Relaxed surfaces of YTcB2 (Pnma)

Miller indices refer to the conventional cell with roughly a = 5.9 Å, b = 5.3 Å, c = 6.4 Å. A slab's termination, or an adsorbate's site, needn't be the most stable one. Unless it was free, the lattice is the bulk crystal's, which may come from another functional.

A (101) slab (24 B, 12 Tc and 12 Y atoms), relaxed in r2SCAN:
48
Lattice="5.278 0 0 0 8.7677 0 0 0 27.2424" pbc="T T F"
Y 3.959 5.716 7.71
Y 1.32 1.629 7.819
Tc 3.959 0.019 7.862
B 0.467 3.986 8.653
B 2.172 3.986 8.653
B 0.4 8.059 8.843
B 2.239 8.059 8.843
Tc 3.959 2.841 9.149
Tc 1.32 5.97 9.181
B 3.047 0.719 9.681
B 4.87 0.719 9.681
B 3.077 4.742 9.991
B 4.84 4.742 9.991
Y 3.959 7.104 10.669
Y 1.32 2.818 10.821
Tc 1.32 8.631 10.832
Tc 3.959 4.167 12.038
Y 3.959 1.211 12.091
Y 1.32 5.705 12.165
B 0.415 8.08 12.894
B 2.224 8.08 12.894
B 0.411 3.342 13.229
B 2.228 3.342 13.229
Tc 1.32 1.261 13.605
Tc 3.959 6.826 13.637
B 3.05 4.745 14.013
B 4.867 4.745 14.013
B 3.054 0.008 14.349
B 4.863 0.008 14.349
Y 3.959 2.382 15.078
Tc 1.32 3.92 15.205
Y 1.32 6.876 15.151
Y 3.959 5.27 16.421
Tc 3.959 8.224 16.411
Y 1.32 0.984 16.574
B 0.438 3.346 17.252
B 2.201 3.346 17.252
B 0.408 7.369 17.561
B 2.231 7.369 17.561
Tc 3.959 2.117 18.061
Tc 1.32 5.246 18.093
B 3.039 0.029 18.4
B 4.878 0.029 18.4
B 3.106 4.102 18.589
B 4.811 4.102 18.589
Y 3.959 6.458 19.424
Tc 1.32 8.069 19.38
Y 1.32 2.371 19.533

A (011) slab (24 B, 12 Tc and 12 Y atoms), relaxed in r2SCAN:
48
Lattice="5.9544 0 0 0 8.3232 0 0 0 26.8129" pbc="T T F"
Y 3.04 1.731 7.703
Y 5.891 5.893 7.703
B 5.293 3.419 8.051
B 3.639 7.581 8.051
B 5.297 2.04 9.075
B 3.634 6.201 9.075
Tc 1.116 3.407 9.159
Tc 1.862 7.568 9.159
B 0.847 1.196 9.438
B 2.13 5.358 9.438
Tc 3.946 4.094 9.49
Tc 4.985 8.255 9.49
B 0.81 0.059 10.941
B 2.168 4.221 10.941
Y 2.908 1.624 11.032
Y 0.069 5.785 11.032
Y 5.873 2.526 11.719
Y 3.058 6.688 11.719
B 3.749 4.09 11.813
B 5.182 8.251 11.813
Tc 1.078 0.082 13.155
B 3.752 2.941 13.218
Tc 1.899 4.244 13.155
B 5.179 7.102 13.218
B 2.202 2.036 13.595
B 0.775 6.197 13.595
Tc 4.055 0.732 13.658
Tc 4.876 4.894 13.658
B 2.205 0.886 15
B 0.772 5.048 15
Y 0.081 2.45 15.094
Y 2.896 6.611 15.094
Y 3.046 3.352 15.781
Y 5.885 7.514 15.781
B 3.787 0.755 15.872
B 5.145 4.917 15.872
Tc 2.008 0.882 17.323
Tc 0.969 5.044 17.323
B 5.107 3.78 17.375
B 3.824 7.942 17.375
Tc 4.839 1.569 17.654
B 0.657 2.936 17.738
Tc 4.093 5.731 17.654
B 2.32 7.098 17.738
B 0.661 1.557 18.762
B 2.316 5.718 18.762
Y 2.914 3.245 19.11
Y 0.063 7.406 19.11

A (201) slab (32 B, 16 Tc and 16 Y atoms), relaxed in r2SCAN with the first 25 atoms held:
64
Lattice="5.278 0 0 0 14.1819 0 0 0 27.2332" pbc="T T F"
Y 1.32 2.225 11.477
Y 3.959 0.275 12.184
B 3.051 8.879 12.429
B 4.866 8.879 12.429
B 0.412 12.403 12.384
B 2.227 12.403 12.384
Y 3.959 6.321 12.667
Tc 3.959 10.977 12.705
Tc 3.959 3.13 13.054
Tc 1.32 7.711 13.309
Y 1.32 4.52 13.696
Tc 1.32 14.046 13.658
B 0.412 1.962 13.933
B 2.227 1.962 13.933
B 3.051 12.62 13.979
B 4.866 12.62 13.979
Y 1.32 10.566 14.179
Y 3.959 8.616 14.886
B 3.051 3.038 15.132
B 4.866 3.038 15.132
B 0.412 6.562 15.086
B 2.227 6.562 15.086
Y 3.959 0.48 15.369
Tc 3.959 5.136 15.407
Tc 3.959 11.471 15.756
Tc 3.959 0.412 7.887
Y 1.32 2.141 8.255
B 0.463 13.867 8.611
B 2.176 13.867 8.611
Y 3.959 5.962 9.441
B 3.045 0.686 9.799
B 4.872 0.686 9.799
B 0.476 4.039 9.785
B 2.163 4.039 9.785
Y 3.959 12.253 9.836
Tc 3.959 2.767 9.911
Tc 3.959 8.859 10.495
Tc 1.32 13.6 10.603
Tc 1.32 5.728 10.942
Y 1.32 10.313 10.955
B 0.401 7.776 11.207
B 2.238 7.776 11.207
B 3.073 4.302 11.289
B 4.844 4.302 11.289
Tc 1.32 1.931 16.022
Y 1.32 12.81 16.342
Tc 1.32 8.099 16.457
B 3.107 6.841 16.58
B 4.81 6.841 16.58
B 0.4 10.256 16.595
B 2.239 10.256 16.595
Y 1.32 4.885 16.974
Y 3.959 2.772 17.615
B 0.421 0.652 17.664
B 2.218 0.652 17.664
B 3.039 11.348 17.834
B 4.878 11.348 17.834
Y 3.959 8.815 18.103
Tc 3.959 13.447 18.093
Tc 1.32 10.347 18.53
Tc 1.32 1.997 19.071
B 3.092 0.915 19.214
B 4.825 0.915 19.214
Y 1.32 13.127 19.568

A (100) slab (16 B, 8 Tc and 8 Y atoms), relaxed in r2SCAN:
32
Lattice="5.278 0 0 0 6.4356 0 0 0 26.3859" pbc="T T F"
Tc 3.959 2.313 7.803
B 0.454 3.365 8.107
B 2.185 3.365 8.107
Y 3.959 5.317 8.556
Y 1.32 1.013 8.757
B 3.047 2.956 9.618
B 4.87 2.956 9.618
Tc 1.32 4.415 9.817
Tc 3.959 1.157 10.601
B 0.415 6.202 10.918
B 2.224 6.202 10.918
Y 3.959 4.28 11.659
Y 1.32 2.192 11.782
B 3.055 0.252 12.466
B 4.862 0.252 12.466
Tc 1.32 5.257 12.774
Tc 3.959 2.039 13.612
B 0.416 3.469 13.92
B 2.223 3.469 13.92
Y 3.959 5.409 14.604
Y 1.32 1.062 14.727
B 3.054 2.984 15.468
B 4.863 2.984 15.468
Tc 1.32 4.375 15.785
Tc 3.959 1.197 16.569
B 0.408 6.174 16.768
B 2.231 6.174 16.768
Y 3.959 4.23 17.629
Y 1.32 2.099 17.83
B 3.093 0.147 18.279
B 4.824 0.147 18.279
Tc 1.32 5.53 18.583
